Relaxed surfaces of Mg2Ga2Se2S3 (P-3m1)

Miller indices refer to the conventional cell with roughly a = 3.8 Å, c = 16.3 Å. A slab's termination, or an adsorbate's site, needn't be the most stable one. Unless it was free, the lattice is the bulk crystal's, which may come from another functional.

A (0001) slab (2 Ga, 2 Mg, 3 S and 2 Se atoms), relaxed in r2SCAN+rVV10:
9
Lattice="3.7767 0 0 -1.8883 3.2707 0 0 0 26.5423" pbc="T T F"
Se 1.888 1.09 7.16
Ga 0 2.18 8.282
S 0 2.18 10.465
Mg 1.888 1.09 11.773
S 0 0 13.271
Mg 0 2.18 14.769
S 1.888 1.09 16.077
Ga 1.888 1.09 18.26
Se 0 2.18 19.382
